Relaxed structures: amorphous Si60B26Al14 oxide

A learned potential made each cell by melting and quenching, and DFT then relaxed it at 0 K.

A cell of the glass, with its volume free (Al5B9O63Si21), relaxed in r2SCAN+rVV10:
98
Lattice="11.2682 0 0 0 11.2682 0 0 0 11.2682" pbc="T T T"
O 8.208 0.914 0.539
O 3.784 7.865 0.715
O 1.636 9.517 0.696
B 7.315 6.595 0.844
O 1.849 3.51 1.119
O 3.74 1.993 1.232
Si 5.384 1.99 1.204
Si 10.238 7.17 1.205
O 7.429 5.321 1.313
O 8.601 7.435 1.338
O 5.857 3.542 1.369
O 10.642 5.7 1.645
B 7.074 4.09 1.701
O 6.274 7.433 1.742
O 7.356 10.057 1.749
B 3.03 2.997 1.785
Si 7.627 0.342 1.979
Si 4.647 7.516 2.031
O 10.977 8.359 2.029
Si 0.79 9.604 2.084
O 6.164 1.062 2.274
Al 0.407 4.529 2.324
Al 7.587 8.521 2.375
O 0.027 10.985 2.358
O 7.951 3.377 2.48
O 4.176 6.091 2.664
O 3.442 3.569 2.931
O 10.617 3.337 3
O 4.468 8.719 3.103
O 8.687 0.623 3.152
O 1.618 5.347 3.218
O 1.906 9.482 3.244
Si 9.13 3.662 3.543
Si 3.173 5.1 3.457
Al 10.211 0.02 3.665
O 8.056 8.4 3.987
O 9.051 5.187 4.107
Si 3.176 8.987 4.076
O 2.771 7.595 4.719
O 10.141 9.94 4.715
O 8.723 2.814 4.894
O 10.505 1.257 5.127
O 3.483 4.997 5.088
Si 9.206 8.72 5.066
O 10.113 7.347 5.211
O 3.602 10.052 5.227
Si 9.311 5.968 5.484
B 9.217 1.777 5.56
O 1.415 2.758 5.608
O 1.449 0.11 5.859
Al 3.014 6.553 6.001
Si 0.608 1.456 6.077
Al 2.427 3.991 6.236
O 7.937 6.28 6.274
O 1.567 5.634 6.439
Si 2.93 10.965 6.372
O 10.243 5.09 6.503
O 8.429 8.869 6.509
O 3.749 1.073 6.612
O 8.652 1.215 6.648
O 5.919 7.868 6.583
O 6.046 1.204 7.02
Si 7.464 7.665 6.996
B 4.777 1.473 7.424
Si 0.268 5.408 7.386
O 3.785 7.214 7.356
B 4.838 8.065 7.397
O 0.105 1.561 7.631
O 3.422 3.891 7.614
Si 7.456 1.647 7.665
O 2.782 10.25 7.821
O 7.486 3.266 7.908
O 0.76 4.002 8.03
O 4.825 9.139 8.25
O 0.131 6.524 8.522
O 4.52 2.104 8.622
O 7.526 7.537 8.603
Si 11.266 2.746 8.721
B 3.7 3.203 8.733
B 3.651 9.67 8.713
O 9.797 3.243 9.038
O 7.668 0.932 9.117
Si 8.306 3.846 9.195
O 8.324 5.431 9.311
B 7.644 6.608 9.581
O 3.203 3.573 9.993
O 3.372 9.668 10.041
O 0.803 2.501 10.111
Si 0.604 6.615 10.075
O 1.902 7.541 10.216
O 7.711 3.148 10.522
Si 7.365 1.547 10.595
O 1.03 5.12 10.596
Si 1.76 3.682 10.697
O 7.077 6.88 10.776
O 10.629 7.244 10.887
O 5.795 1.443 10.998
Si 2.681 8.665 11.085

A cell of the glass, with its volume free (Al5B9O63Si21), relaxed in r2SCAN+rVV10:
98
Lattice="11.1008 0 0 0 11.1008 0 0 0 11.1008" pbc="T T T"
Al 0.207 1.372 0.195
O 0.064 8.882 0.197
Si 9.835 9.825 0.282
O 3.573 5.085 0.593
O 10.273 0.146 0.838
O 8.752 4.039 0.846
Si 0.354 7.423 0.919
B 3.576 10.62 0.925
O 4.218 9.452 1.039
B 7.243 8.651 1.068
O 6.672 2.879 1.211
O 1.843 6.939 1.207
O 8.748 8.882 1.268
O 1.228 1.888 1.443
B 7.646 3.744 1.615
Si 3.099 6.044 1.814
O 3.407 0.364 2.011
O 6.578 8.684 2.178
O 4.259 6.983 2.342
O 8.372 6.501 2.401
O 10.724 7.583 2.376
Al 4.816 8.622 2.421
Si 2.182 1.244 2.556
Si 9.169 7.885 2.633
O 7.52 4.325 2.833
O 2.595 5.075 3.042
B 8.14 5.457 3.262
O 2.82 2.426 3.449
O 1.323 0.262 3.541
O 8.806 8.707 3.918
O 4.492 9.445 3.886
Si 3.008 3.892 4.062
O 4.59 3.983 4.462
O 9.972 10.979 4.45
O 6.487 1.995 4.589
O 8.454 5.578 4.578
O 7.451 10.892 4.739
Si 0.368 0.326 4.825
Si 8.797 9.973 4.936
B 7.28 1.068 5.21
Si 5.736 3.249 5.334
O 0.356 1.839 5.412
O 2.06 3.931 5.404
Si 4.414 9.551 5.442
B 7.497 5.505 5.57
O 6.768 4.388 5.832
O 0.857 10.342 5.924
O 4.396 0.001 6.003
O 3.029 8.851 5.975
O 5.692 8.804 6.121
O 7.338 6.671 6.243
Si 1.358 2.758 6.294
O 7.964 1.432 6.367
O 8.998 9.304 6.376
O 5.021 2.546 6.635
O 2.519 1.711 6.817
Si 1.789 9.409 6.826
Si 4.061 1.284 6.9
Si 6.194 7.531 6.958
O 4.928 6.552 7.239
O 0.691 8.113 7.232
B 7.821 0.9 7.606
O 0.63 3.309 7.607
Al 10.031 8.707 7.617
O 6.57 0.45 7.965
B 1.284 7.067 8.026
O 2.603 7.206 8.16
O 2.248 10.06 8.182
O 6.786 8.035 8.375
O 8.875 0.792 8.459
O 4.126 0.878 8.549
O 10.482 10.146 8.467
O 0.563 6.099 8.627
Si 4.001 6.495 8.551
O 9.521 7.487 8.734
O 3.755 4.997 8.988
B 9.421 10.755 9.001
Si 5.554 0.243 9.192
Al 0.814 2.866 9.245
Al 2.452 0.192 9.326
O 9.373 4.904 9.413
Si 10.244 6.271 9.451
O 5.269 9.819 9.479
O 1.003 1.138 9.671
Si 5.909 8.367 9.69
O 4.698 7.304 9.775
O 7.607 3.017 9.887
O 8.855 10.168 10.138
O 2.143 3.45 10.162
O 10.42 2.764 10.379
O 4.887 3.25 10.403
Si 9.026 3.662 10.387
Si 3.544 4.174 10.369
O 6.053 0.988 10.519
Si 6.284 2.57 10.771
O 3.077 11.029 10.841
O 6.93 8.297 10.923
O 10.655 6.412 11.027

A cell of the glass, with its volume free (Al5B9O63Si21), relaxed in r2SCAN+rVV10:
98
Lattice="11.2469 0 0 0 11.2469 0 0 0 11.2469" pbc="T T T"
O 6.22 10.046 0.004
B 7.208 9.18 0.337
O 0.362 4.837 0.428
Si 4.383 3.43 0.481
O 5.991 3.563 0.609
O 3.698 4.85 0.874
O 8.309 9.614 1.01
O 2.131 11.084 1.18
O 7.47 5.602 1.285
Si 9.74 2.193 1.395
O 8.424 3.127 1.5
O 3.948 2.312 1.575
Si 7.13 4.068 1.646
O 9.406 0.703 1.863
Si 0.306 4.391 1.984
O 10.981 2.882 2.188
O 2.933 6.98 2.227
O 3.575 9.229 2.227
Si 3.13 5.376 2.304
Si 8.84 10.484 2.268
O 1.766 4.578 2.644
Si 2.695 10.524 2.591
O 6.003 1.048 2.664
O 10.484 5.349 2.725
B 3.653 7.994 2.813
Si 4.514 1.627 2.932
O 9.968 9.649 2.988
O 6.61 4.051 3.162
O 3.54 0.425 3.337
O 7.633 10.748 3.332
B 10.268 6.494 3.391
O 8.919 6.929 3.425
B 7.01 0.702 3.523
O 4.202 5.11 3.461
O 1.571 10.125 3.699
O 4.391 7.83 3.921
O 11.159 7.282 4.029
Si 5.295 4.128 4.101
O 4.592 2.666 4.172
Al 10.284 8.756 4.377
O 7.391 1.553 4.515
O 6.575 7.31 4.507
Si 8.09 7.004 4.8
B 5.352 7.886 4.87
B 1.364 9.65 4.949
O 0.044 9.778 5.443
O 5.772 4.712 5.498
O 8.902 8.305 5.528
O 2.25 8.899 5.636
O 8.46 5.7 5.67
Si 8.26 1.733 5.866
O 8.665 3.341 5.915
O 9.565 0.838 5.95
O 5.173 8.406 6.089
B 8.212 4.535 6.288
Al 10.541 10.867 6.712
B 2.191 8.219 6.826
O 2.737 6.952 6.905
B 8.617 8.745 6.931
O 7.202 1.503 7.084
Al 5.65 4.771 7.171
O 9.401 9.708 7.399
O 0.693 0.264 7.489
O 7.451 4.674 7.536
O 7.597 8.065 7.489
Al 5.864 8.111 7.645
O 4.87 3.411 7.813
O 5.087 6.331 7.901
O 1.621 8.773 7.942
O 2.553 2.176 8.135
Si 3.433 6.317 8.237
O 2.902 4.83 8.545
Si 1.238 1.316 8.555
Si 7.272 1.462 8.696
Si 3.545 3.315 8.697
O 0.066 2.43 8.767
O 5.321 9.201 8.847
O 8.873 1.293 9.041
Si 7.78 4.282 9.146
O 6.228 0.408 9.259
O 9.353 3.959 9.336
O 6.965 2.924 9.383
O 3.161 7.309 9.473
Si 1.753 8.15 9.461
Si 9.939 2.415 9.567
O 0.576 7.106 9.738
O 7.272 5.565 9.939
Si 5.397 10.4 9.902
O 1.532 0.634 9.998
O 3.892 3.022 10.255
O 3.933 10.9 10.389
O 1.799 9.323 10.542
Al 10.958 6.099 10.759
Si 2.381 10.808 10.843
O 9.399 6.625 11.04
O 10.199 2.146 11.106
Si 7.831 6.456 11.219
O 7.064 7.864 11.214

A cell of the glass, with its volume free (Al5B9O63Si21), relaxed in r2SCAN+rVV10:
98
Lattice="11.1826 0 0 0 11.1826 0 0 0 11.1826" pbc="T T T"
Si 6.581 6.108 0.023
O 2.741 4.685 0.099
Si 8.43 3.799 0.245
O 9.806 4.592 0.155
O 2.973 7.609 0.154
O 1.034 9.565 0.53
O 7.758 10.128 0.641
O 0.526 6.357 0.695
Al 2.191 6.039 0.964
Si 6.184 10.187 0.96
Si 2.426 8.859 1.097
O 3.365 10.16 1.288
O 5.625 8.754 1.412
O 4.176 1.243 1.519
Al 10.719 10.183 1.51
O 6.095 6.202 1.588
O 8.221 3.405 1.792
B 3.317 0.222 1.853
O 9.792 8.799 1.914
O 10.93 0.714 1.968
B 5.421 1.283 2.103
O 6.115 0.101 2.174
Si 6.092 7.581 2.421
O 2.224 8.027 2.497
O 5.891 2.432 2.619
O 2.226 5.481 2.746
O 9.463 6.273 2.791
O 2.453 0.465 2.86
Si 9.083 7.799 2.902
O 7.507 8.028 3.036
Si 7.336 3.043 3.062
B 0.124 0.526 3.224
B 1.62 4.226 3.302
O 2.455 3.156 3.466
O 11.179 10.282 3.541
O 5.063 7.519 3.637
O 0.348 4.275 3.672
Si 1.971 6.909 3.676
O 8.201 1.94 3.879
O 6.963 4.363 3.93
Si 2.204 1.627 3.992
Al 10.508 5.64 4.021
O 0.606 1.362 4.198
O 0.505 6.936 4.22
O 9.515 8.407 4.571
O 8.894 10.989 4.579
B 8.094 0.912 4.761
Si 10.126 9.988 4.756
O 3.014 6.783 4.876
Si 4.627 6.874 5.048
B 6.212 4.439 5.078
O 3.19 1.245 5.196
O 5.318 5.445 5.281
O 9.474 5.83 5.441
O 7.219 0.941 5.798
O 6.346 3.483 6.033
Si 9.288 7.29 5.998
O 10.955 10.114 6.116
O 4.916 7.829 6.277
O 7.826 7.756 6.548
Si 3.693 0.679 6.644
O 4.094 10.294 6.637
Si 6.485 2.054 6.737
O 5.015 1.504 7.084
O 10.408 7.771 7.054
B 7.659 8.995 7.192
Si 4.856 9.032 7.35
O 8.79 9.768 7.368
Si 10.388 9.355 7.46
O 6.438 9.442 7.582
O 2.487 0.984 7.662
O 7.374 2.247 8.067
O 4.115 8.563 8.687
O 0.086 9.715 8.715
O 2.996 5.854 8.982
Si 2.493 1.521 9.201
O 2.492 3.131 9.154
O 8.089 0.152 9.467
Si 7.51 1.662 9.561
Si 2.252 4.631 9.724
O 0.628 4.91 9.664
Al 3.921 7.149 9.677
O 3.843 0.915 9.846
O 8.707 8.775 9.762
O 1.289 0.835 10.011
O 9.959 6.814 9.957
O 5.448 6.577 10.218
Al 0.488 10.528 10.161
B 5.075 0.696 10.307
O 6.049 1.664 10.262
B 8.859 7.518 10.308
O 8.53 2.497 10.475
Si 8.62 10.216 10.475
Si 10.836 5.661 10.716
O 5.398 10.64 10.812
O 7.129 4.617 10.907
O 10.111 10.613 11.017
O 7.896 7.078 11.16

A cell of the glass, with its volume free (Al5B9O63Si21), relaxed in r2SCAN+rVV10:
98
Lattice="11.2476 0 0 0 11.2476 0 0 0 11.2476" pbc="T T T"
B 6.168 7.527 0.056
O 10.419 1.202 0.214
O 8.385 10.541 0.307
O 5.911 0.187 0.414
O 7.919 1.866 0.351
O 6.174 8.85 0.434
O 0.68 9.39 0.383
Si 6.302 1.771 0.488
O 5.323 6.565 0.478
Si 8.998 0.744 0.82
O 8.416 6.534 0.901
O 4.453 4.523 1.335
B 4.722 5.86 1.523
O 10.927 7.239 1.515
Si 0.629 8.533 1.73
O 5.824 2.418 1.857
Si 9.603 6.454 1.984
O 3.166 2.33 2.133
O 9.826 4.869 2.288
O 2.027 8.025 2.266
O 9.057 0.708 2.433
Si 4.535 3.267 2.367
B 3.112 1.056 2.638
O 1.919 0.346 2.672
O 4.387 6.418 2.691
O 0.033 9.649 2.788
O 4.269 0.501 3.078
Al 3.438 7.73 3.169
O 9.127 7.18 3.341
O 4.384 9.116 3.34
O 0.502 3.593 3.474
Si 0.783 10.846 3.539
Si 10.231 4.137 3.676
Si 9.486 1.173 3.916
O 4.71 3.607 3.913
Si 4.824 10.49 3.941
O 9.382 2.803 4.035
O 11.019 0.672 4.154
O 6.403 10.576 4.225
B 1.516 3.575 4.36
O 2.016 4.794 4.756
O 10.146 5.289 4.849
Si 9.737 6.898 4.808
O 1.969 2.423 4.913
O 2.733 7.312 4.854
O 1.529 10.051 4.851
O 8.635 0.426 5.059
O 11.007 7.828 5.142
O 6.377 1.682 5.341
Si 7.052 0.262 5.405
Al 5.396 3.068 5.415
O 4.085 10.698 5.401
Si 2.574 5.91 5.7
Al 1.333 8.259 5.651
O 8.484 7.205 5.77
Si 2.64 10.579 6.018
O 6.375 4.313 6.186
Si 2.561 2.225 6.425
O 4.078 2.647 6.527
O 3.739 5.408 6.667
O 1.463 6.586 6.736
O 2.194 0.664 6.76
O 6.851 10.736 6.835
O 2.359 9.202 6.881
Si 7.907 7.26 7.248
O 6.319 7.635 7.325
O 1.622 3.098 7.428
Si 6.799 4.648 7.659
O 7.981 5.734 7.856
B 0.686 6.333 7.888
B 4.052 5.103 7.959
B 5.337 7.031 8.012
O 11.032 7.29 8.086
O 8.716 8.388 8.06
O 4.509 10.345 8.173
Si 6.013 10.925 8.216
O 5.407 5.567 8.264
O 4.181 7.519 8.408
Al 3.394 9.063 8.402
O 6.002 1.278 8.477
O 6.916 3.444 8.684
O 0.844 5.255 8.671
Si 1.755 3.913 8.815
O 3.322 4.469 8.882
Si 10.018 8.185 8.981
B 6.178 2.397 9.198
O 10.802 9.541 9.311
O 6.796 10.211 9.461
O 2.174 8.974 9.57
O 1.299 0.165 10.001
O 1.244 3.039 10.051
Si 0.961 9.842 10.124
O 7.146 7.204 10.328
O 9.564 7.316 10.259
O 5.675 2.545 10.459
Al 0.566 1.563 10.583
B 8.387 7.008 10.872
Si 6.834 10.225 11.085

A cell of the glass, with its volume free (Al5B9O63Si21), relaxed in r2SCAN+rVV10:
98
Lattice="11.0976 0 0 0 11.0976 0 0 0 11.0976" pbc="T T T"
O 10.391 7.247 0.018
Si 3.551 0.343 0.088
O 9.395 9.367 0.123
B 10.522 8.58 0.178
Al 6.056 6.69 0.396
O 0.662 9.151 0.42
O 9.57 2.14 0.631
O 0.295 0.646 0.718
O 5.029 0.751 0.705
O 7.26 1.511 1.051
B 10.233 1.059 1.228
O 1.386 6.107 1.185
O 5.261 8.02 1.215
Si 1.078 10.427 1.329
O 2.629 10.858 1.297
B 8.347 2.265 1.427
O 6.924 5.849 1.653
O 3.848 6.379 2.116
O 9.216 5.474 2.237
B 8.075 6.273 2.177
B 4.462 7.601 2.181
O 9.57 0.546 2.296
Al 6 0.838 2.277
O 8.338 3.032 2.52
Si 2.292 6.068 2.496
O 8.215 7.581 2.639
O 6.212 10.28 2.74
O 0.554 10.194 2.84
Si 9.371 4.147 3.137
O 2.202 4.566 3.136
O 10.875 3.51 3.203
O 4.259 8.408 3.372
Si 10.206 10.656 3.449
O 1.853 7.241 3.487
B 9.058 8.076 3.589
O 9.21 9.44 3.646
O 5.674 1.691 3.73
Si 5.38 9.558 3.893
Si 1.014 4.117 4.129
O 9.747 7.317 4.47
O 9.031 4.691 4.639
O 4.455 10.658 4.644
O 10.469 0.494 4.732
Al 3.002 7.691 4.683
O 0.437 5.442 4.844
O 6.245 8.753 4.986
Si 4.991 1.059 5.061
Si 10.037 5.895 5.16
O 1.48 3.174 5.325
O 3.976 6.376 5.311
O 3.715 1.925 5.486
B 0.254 0.068 5.7
O 2.384 8.769 5.879
O 1.391 0.727 5.995
Si 2.277 2.061 6.173
O 0.016 9.961 6.3
O 5.969 0.866 6.359
O 7.669 7.294 6.502
Si 6.448 8.345 6.544
O 9.929 6.042 6.752
Si 4.235 6.272 6.893
Si 1.3 9.224 6.976
O 5.172 7.6 7.22
O 6.886 9.67 7.386
O 2.734 6.172 7.534
Si 8.542 6.37 7.473
O 2.49 2.352 7.739
O 4.947 5.035 7.676
Si 5.939 10.982 7.666
O 7.802 4.972 7.796
O 0.775 7.934 7.823
O 4.464 10.295 7.755
O 1.954 10.207 8.131
Si 1.939 7.084 8.578
Si 3.359 9.694 8.767
O 8.823 7.186 8.859
O 6.316 0.681 9.016
O 3.095 8.125 9.09
Si 7.697 4.224 9.23
Si 2.38 2.7 9.322
Si 4.876 4.649 9.273
O 8.855 3.149 9.445
O 6.196 3.655 9.484
O 3.463 3.899 9.601
O 0.819 2.848 9.654
O 1.262 6.184 9.71
B 8.252 6.78 10.012
O 3.845 10.222 10.21
O 2.914 1.526 10.338
Al 10.368 3.218 10.291
O 7.906 5.499 10.295
O 5.13 5.908 10.251
Al 6.511 0.506 10.703
O 7.608 7.731 10.84
B 8.05 9.094 11.035
O 7.168 10.063 11.001
O 10.601 4.701 11.074
Si 0.384 6.009 11.052
